Relaxed structures: P42/mnm MnF2(100) on F-43m GaAs(110)

3 cells of MnF2(100) on 2 of GaAs(110), with [01-1] along [001]; the film is strained by −0.9% and −4.6% in the plane and +3.0% along its normal. The learned potential PET-MAD placed the film on the substrate, for up to three pairs of terminations. DFT then relaxed up to 6 Å on each side of the interface, with the rest of the substrate held and the rest of the film rigid, and the same atoms of each slab alone.

The strained slab of P42/mnm MnF2(100) alone (48 F and 24 Mn atoms), relaxed in r2SCAN+rVV10:
72
Lattice="0 5.6497 0 -7.9899 0 0 0 0 33.6" pbc="T T F"
F -6.473 1.835 7.085
F -3.809 3.717 7.086
F -1.146 5.601 7.084
Mn -7.389 0.306 8.01
Mn -4.726 2.188 8.01
Mn -2.062 4.072 8.01
F -5.461 0.402 8.954
F -2.798 2.287 8.955
F -0.133 4.169 8.954
F -0.144 1.363 9.608
F -5.471 3.247 9.607
F -2.807 5.129 9.608
Mn -2.028 1.203 10.548
Mn -7.354 3.086 10.548
Mn -4.691 4.969 10.548
F -3.887 1.007 11.522
F -1.224 2.891 11.522
F -6.551 4.774 11.521
F -1.225 0.064 12.089
F -6.551 1.948 12.089
F -3.888 3.831 12.089
Mn -7.346 0.246 13.065
Mn -4.683 2.13 13.065
Mn -2.019 4.013 13.065
F -5.492 0.45 14.041
F -2.829 2.333 14.041
F -0.166 4.216 14.041
F -0.166 1.391 14.579
F -5.492 3.274 14.579
F -2.829 5.158 14.579
Mn -2.019 1.188 15.555
Mn -7.346 3.071 15.555
Mn -4.683 4.955 15.555
F -3.873 0.985 16.531
F -1.21 2.868 16.531
F -6.537 4.751 16.531
F -1.21 0.043 17.069
F -6.537 1.927 17.069
F -3.873 3.81 17.069
Mn -7.346 0.246 18.045
Mn -4.683 2.13 18.045
Mn -2.019 4.013 18.045
F -5.492 0.45 19.021
F -2.829 2.333 19.021
F -0.166 4.216 19.021
F -0.166 1.391 19.559
F -5.492 3.274 19.559
F -2.829 5.158 19.559
Mn -2.019 1.188 20.535
Mn -7.346 3.071 20.535
Mn -4.683 4.955 20.535
F -3.873 0.985 21.512
F -1.21 2.868 21.512
F -6.537 4.751 21.512
F -1.21 0.043 22.049
F -6.537 1.927 22.049
F -3.873 3.81 22.049
Mn -7.346 0.246 23.025
Mn -4.683 2.13 23.025
Mn -2.019 4.013 23.025
F -5.492 0.45 24.002
F -2.829 2.333 24.002
F -0.166 4.216 24.002
F -0.166 1.391 24.539
F -5.492 3.274 24.539
F -2.829 5.158 24.539
Mn -2.019 1.188 25.515
Mn -7.346 3.071 25.515
Mn -4.683 4.955 25.515
F -3.873 0.985 26.492
F -1.21 2.868 26.492
F -6.537 4.751 26.492
